Relaxed structures: P63/m Si3N4(10-10) on P42/mnm MgF2(100)

3 cells of Si3N4(10-10) on 5 of MgF2(100), with [0001] along [001]; the film is strained by +4.3% and +0.6% in the plane and −1.4% along its normal. The learned potential PET-MAD placed the film on the substrate, for up to three pairs of terminations. DFT then relaxed up to 6 Å on each side of the interface, with the rest of the substrate held and the rest of the film rigid, and the same atoms of each slab alone.

The interface (80 F, 40 Mg, 72 N and 54 Si atoms), relaxed in r2SCAN+rVV10:
246
Lattice="3.0267 0 0 0 22.9317 0 0 0 50.4" pbc="T T F"
F 3.026 1.638 6.663
F 3.026 6.224 6.663
F 3.026 10.811 6.663
F 3.026 15.397 6.663
F 3.026 19.983 6.663
Mg 1.513 2.237 7.645
Mg 1.513 6.823 7.645
Mg 1.513 11.409 7.645
Mg 1.513 15.996 7.645
Mg 1.513 20.582 7.645
F 3.026 3.308 8.492
F 3.026 7.894 8.492
F 3.026 12.48 8.492
F 3.026 17.067 8.492
F 3.026 21.653 8.492
F 1.513 0.953 9.105
F 1.513 5.539 9.105
F 1.513 10.126 9.105
F 1.513 14.712 9.105
F 1.513 19.298 9.105
Mg 3.026 0.003 9.983
Mg 3.026 4.589 9.983
Mg 3.026 9.176 9.983
Mg 3.026 13.762 9.983
Mg 3.026 18.348 9.983
F 1.513 3.66 10.872
F 1.513 8.246 10.872
F 1.513 12.832 10.872
F 1.513 17.419 10.872
F 1.513 22.005 10.872
F 0 1.375 11.393
F 0 5.961 11.393
F 0 10.547 11.393
F 0 15.134 11.393
F 0 19.72 11.393
Mg 1.513 2.293 12.293
Mg 1.513 6.88 12.293
Mg 1.513 11.466 12.293
Mg 1.513 16.052 12.293
Mg 1.513 20.639 12.293
F 0 3.198 13.198
F 0 7.784 13.198
F 0 12.371 13.198
F 0 16.957 13.198
F 0 21.543 13.198
F 1.513 0.905 13.681
F 1.513 5.491 13.681
F 1.513 10.078 13.681
F 1.513 14.664 13.681
F 1.513 19.25 13.681
Mg 0 0 14.586
Mg 0 4.586 14.586
Mg 0 9.173 14.586
Mg 0 13.759 14.586
Mg 0 18.345 14.586
F 1.513 3.682 15.491
F 1.513 8.268 15.491
F 1.513 12.854 15.491
F 1.513 17.441 15.491
F 1.513 22.027 15.491
F 0 1.388 15.974
F 0 5.975 15.974
F 0 10.561 15.974
F 0 15.147 15.974
F 0 19.734 15.974
Mg 1.513 2.293 16.879
Mg 1.513 6.88 16.879
Mg 1.513 11.466 16.879
Mg 1.513 16.052 16.879
Mg 1.513 20.639 16.879
F 0 3.198 17.784
F 0 7.784 17.784
F 0 12.371 17.784
F 0 16.957 17.784
F 0 21.543 17.784
F 1.513 0.905 18.268
F 1.513 5.491 18.268
F 1.513 10.078 18.268
F 1.513 14.664 18.268
F 1.513 19.25 18.268
Mg 0 0 19.172
Mg 0 4.586 19.172
Mg 0 9.173 19.172
Mg 0 13.759 19.172
Mg 0 18.345 19.172
F 1.512 8.296 19.951
F 1.511 3.673 20.099
F 1.511 12.733 20.101
F 1.509 17.593 20.145
F 1.51 22.093 20.212
F 3.019 6.081 20.403
F 3.011 15.271 20.358
F 3.022 10.388 20.641
F 3.02 1.411 20.717
Mg 1.507 7.017 21.315
F 3.014 20.012 21.301
Mg 1.488 16.031 21.426
Mg 1.507 11.206 21.539
Mg 1.504 2.39 21.58
Mg 1.5 21.007 22.05
F 3.022 7.936 22.163
F 1.506 14.23 22.325
F 1.489 5.479 22.426
F 2.997 16.693 22.401
F 3.014 3.321 22.5
F 3.02 11.95 22.475
F 3.011 22.13 22.879
F 1.507 1.344 23.339
F 1.504 9.725 23.449
Mg 3.009 13.61 23.379
Mg 3 5.063 23.501
F 1.471 17.949 24.134
Mg 3.017 8.72 24.201
F 1.474 20.431 24.249
Mg 3.024 0.678 24.303
F 2.983 6.769 24.32
F 0.103 15.077 24.4
F 1.498 12.706 24.507
Mg 2.983 16.953 24.532
F 1.478 4.476 24.703
Si 1.465 20.101 25.883
N 2.977 1.128 26.252
N 2.987 8.826 26.262
Si 1.482 12.528 26.251
N 2.978 19.349 26.274
Si 1.472 4.768 26.454
N 2.995 11.701 26.455
N 2.969 16.575 26.496
N 1.462 21.718 26.496
N 2.986 4.006 26.729
N 1.47 6.411 26.71
N 1.477 14.125 26.742
Si 2.983 7.326 27.033
Si 2.975 22.529 27.009
Si 2.987 15.035 27.109
Si 2.99 10.133 27.335
Si 2.982 2.363 27.407
Si 2.975 17.943 27.423
N 1.468 2.417 28.319
N 1.476 10.228 28.271
N 1.462 18.12 28.338
N 2.978 22.644 28.739
N 2.982 7.433 28.774
N 2.986 15.065 28.844
Si 1.468 7.445 29.685
Si 1.472 15.084 29.724
Si 1.465 22.695 29.673
Si 1.467 2.746 30.03
Si 1.472 10.426 30.006
Si 1.465 18.1 30.066
N 2.981 3.596 30.425
N 2.985 11.251 30.431
N 2.978 18.887 30.523
N 1.466 1.157 30.713
N 1.468 5.99 30.657
N 1.468 8.834 30.716
N 1.469 13.636 30.69
N 1.469 16.494 30.727
N 1.467 21.279 30.663
Si 2.982 5.202 31.145
Si 2.982 12.846 31.145
Si 2.982 20.49 31.145
Si 1.468 0.987 32.438
Si 1.468 8.631 32.438
Si 1.468 16.275 32.438
N 2.982 0.201 32.92
N 2.982 5.011 32.864
N 2.982 7.845 32.92
N 2.982 12.655 32.864
N 2.982 15.489 32.92
N 2.982 20.299 32.864
N 1.468 2.594 33.107
N 1.468 10.237 33.107
N 1.468 17.881 33.107
Si 2.981 3.413 33.534
Si 2.981 11.057 33.534
Si 2.981 18.701 33.534
Si 2.98 6.404 33.898
Si 2.98 14.048 33.898
Si 2.98 21.692 33.898
N 1.467 6.427 34.809
N 1.467 14.071 34.809
N 1.467 21.714 34.809
N 2.981 3.581 35.259
N 2.981 11.225 35.259
N 2.981 18.869 35.259
Si 1.468 3.608 36.171
Si 1.468 11.252 36.171
Si 1.468 18.896 36.171
Si 1.466 6.599 36.533
Si 1.466 14.243 36.533
Si 1.466 21.887 36.533
N 2.979 7.421 36.957
N 2.979 15.065 36.957
N 2.979 22.709 36.957
N 1.468 2.167 37.152
N 1.467 5.001 37.205
N 1.468 9.811 37.152
N 1.467 12.645 37.205
N 1.468 17.455 37.152
N 1.467 20.289 37.205
Si 2.982 1.38 37.632
Si 2.982 9.024 37.632
Si 2.982 16.668 37.632
Si 1.468 4.809 38.925
Si 1.468 12.453 38.925
Si 1.468 20.097 38.925
N 2.981 4.026 39.338
N 2.981 11.67 39.338
N 2.981 19.314 39.338
N 2.982 1.149 39.365
N 2.982 8.793 39.365
N 2.982 16.437 39.365
N 1.467 6.38 39.698
N 1.467 14.023 39.698
N 1.467 21.667 39.698
Si 2.98 7.218 40.1
Si 2.98 14.862 40.1
Si 2.98 22.506 40.1
Si 2.98 2.603 40.312
Si 2.98 10.247 40.312
Si 2.98 17.891 40.312
N 1.466 2.672 41.161
N 1.466 10.316 41.161
N 1.466 17.959 41.161
N 2.982 7.332 41.897
N 2.982 14.975 41.897
N 2.982 22.619 41.897
Si 1.469 0.233 42.856
Si 1.467 3.048 42.875
Si 1.469 7.877 42.856
Si 1.467 10.692 42.875
Si 1.469 15.521 42.856
Si 1.467 18.336 42.875
N 2.979 4.03 43.071
N 2.979 11.674 43.071
N 2.979 19.318 43.071
Si 2.981 5.711 43.231
Si 2.981 13.355 43.231
Si 2.981 20.999 43.231
N 1.467 1.618 43.68
N 1.468 6.326 43.736
N 1.467 9.261 43.68
N 1.468 13.97 43.736
N 1.467 16.905 43.68
N 1.468 21.614 43.736

The strained slab of P63/m Si3N4(10-10) alone (72 N and 54 Si atoms), relaxed in r2SCAN+rVV10:
126
Lattice="3.0267 0 0 0 22.9317 0 0 0 30.72" pbc="T T F"
N 2.939 0.694 6.709
N 2.938 3.619 6.654
N 2.938 8.338 6.709
N 2.938 11.263 6.654
N 2.939 15.982 6.709
N 2.938 18.907 6.654
Si 1.425 4.254 7.126
Si 1.425 11.898 7.126
Si 1.425 19.542 7.126
N 1.424 5.924 7.317
N 1.425 13.568 7.317
N 1.425 21.212 7.317
Si 2.938 2.069 7.545
Si 2.938 6.91 7.505
Si 2.937 9.713 7.545
Si 2.938 14.554 7.505
Si 2.938 17.357 7.545
Si 2.938 22.198 7.505
N 1.424 2.603 8.497
N 1.424 10.247 8.497
N 1.424 17.891 8.497
N 2.938 7.275 9.226
N 2.938 14.919 9.226
N 2.938 22.563 9.226
Si 1.424 7.343 10.076
Si 1.424 14.987 10.076
Si 1.424 22.631 10.076
Si 1.425 2.723 10.289
Si 1.425 10.367 10.289
Si 1.425 18.011 10.289
N 2.938 3.563 10.697
N 2.938 11.207 10.697
N 2.938 18.851 10.697
N 1.424 1.15 11.032
N 1.424 8.794 11.032
N 1.424 16.438 11.032
N 1.424 5.922 11.059
N 1.424 13.566 11.059
N 1.424 21.21 11.059
Si 2.938 5.135 11.469
Si 2.938 12.779 11.469
Si 2.938 20.423 11.469
Si 1.424 0.92 12.762
Si 1.424 8.564 12.762
Si 1.424 16.208 12.762
N 2.938 0.134 13.244
N 2.938 4.944 13.188
N 2.938 7.778 13.244
N 2.938 12.588 13.188
N 2.938 15.422 13.244
N 2.938 20.232 13.188
N 1.425 2.526 13.431
N 1.425 10.17 13.431
N 1.425 17.814 13.431
Si 2.937 3.346 13.858
Si 2.937 10.99 13.858
Si 2.937 18.634 13.858
Si 2.936 6.337 14.221
Si 2.936 13.981 14.221
Si 2.936 21.625 14.221
N 1.423 6.359 15.133
N 1.423 14.003 15.133
N 1.423 21.647 15.133
N 2.937 3.514 15.583
N 2.937 11.158 15.583
N 2.937 18.802 15.583
Si 1.424 3.541 16.495
Si 1.424 11.185 16.495
Si 1.424 18.829 16.495
Si 1.422 6.532 16.857
Si 1.422 14.176 16.857
Si 1.422 21.82 16.857
N 2.936 7.354 17.281
N 2.936 14.998 17.281
N 2.936 22.642 17.281
N 1.424 2.1 17.475
N 1.423 4.934 17.529
N 1.424 9.744 17.475
N 1.423 12.578 17.529
N 1.424 17.388 17.475
N 1.423 20.222 17.529
Si 2.938 1.313 17.956
Si 2.938 8.957 17.956
Si 2.938 16.601 17.956
Si 1.424 4.742 19.249
Si 1.424 12.386 19.249
Si 1.424 20.03 19.249
N 2.938 1.082 19.689
N 2.938 3.959 19.662
N 2.938 8.726 19.689
N 2.938 11.603 19.662
N 2.938 16.37 19.689
N 2.938 19.247 19.662
N 1.423 6.312 20.022
N 1.423 13.956 20.022
N 1.423 21.6 20.022
Si 2.936 7.151 20.424
Si 2.936 14.794 20.424
Si 2.936 22.438 20.424
Si 2.936 2.536 20.636
Si 2.936 10.18 20.636
Si 2.936 17.823 20.636
N 1.422 2.604 21.485
N 1.422 10.248 21.485
N 1.422 17.892 21.485
N 2.938 7.264 22.221
N 2.938 14.908 22.221
N 2.938 22.552 22.221
Si 1.425 0.166 23.18
Si 1.423 2.981 23.199
Si 1.425 7.81 23.18
Si 1.423 10.624 23.199
Si 1.425 15.454 23.18
Si 1.423 18.268 23.199
N 2.936 3.963 23.395
N 2.936 11.607 23.395
N 2.936 19.251 23.395
Si 2.937 5.644 23.555
Si 2.937 13.288 23.555
Si 2.937 20.932 23.555
N 1.423 1.55 24.004
N 1.423 9.194 24.004
N 1.423 16.838 24.004
N 1.424 6.259 24.06
N 1.424 13.903 24.06
N 1.424 21.547 24.06
